Relaxed point defects in PrAu2Ga2 (P4/nmm)

Each is one defect in a periodic cell, named by the atoms that it adds and removes. Nearby atoms may have rearranged, and its site needn't be the most stable one. Unless it was free, the lattice is the bulk crystal's, which may come from another functional.

One interstitial H atom (Au8Ga8HPr4), relaxed in r2SCAN with the lattice free:
21
Lattice="-4.4546 -4.4533 -0.0003 0 8.9065 0.0006 0 -22.267 -10.3737" pbc="T T T"
Au -1.1 -21.145 -10.356
Au -1.061 -16.692 -10.356
Ga -3.308 -16.855 -9.052
Ga -3.308 -21.111 -8.982
H -3.308 -14.178 -8.72
Pr -1.112 -14.493 -7.802
Pr -1.048 -10.04 -7.802
Au -3.308 -16.739 -6.549
Au -3.308 -12.21 -6.463
Ga -3.308 -14.502 -5.24
Ga -3.308 -10 -5.165
Ga -1.099 -7.804 -5.203
Ga -1.061 -3.351 -5.202
Au -1.105 -5.576 -3.891
Au -1.055 -1.123 -3.89
Pr -3.307 -7.825 -2.603
Pr -3.307 -3.328 -2.61
Ga -1.064 -1.099 -1.391
Ga -1.096 3.354 -1.391
Au -3.307 -1.226 -0.133
Au -3.307 3.279 -0.095
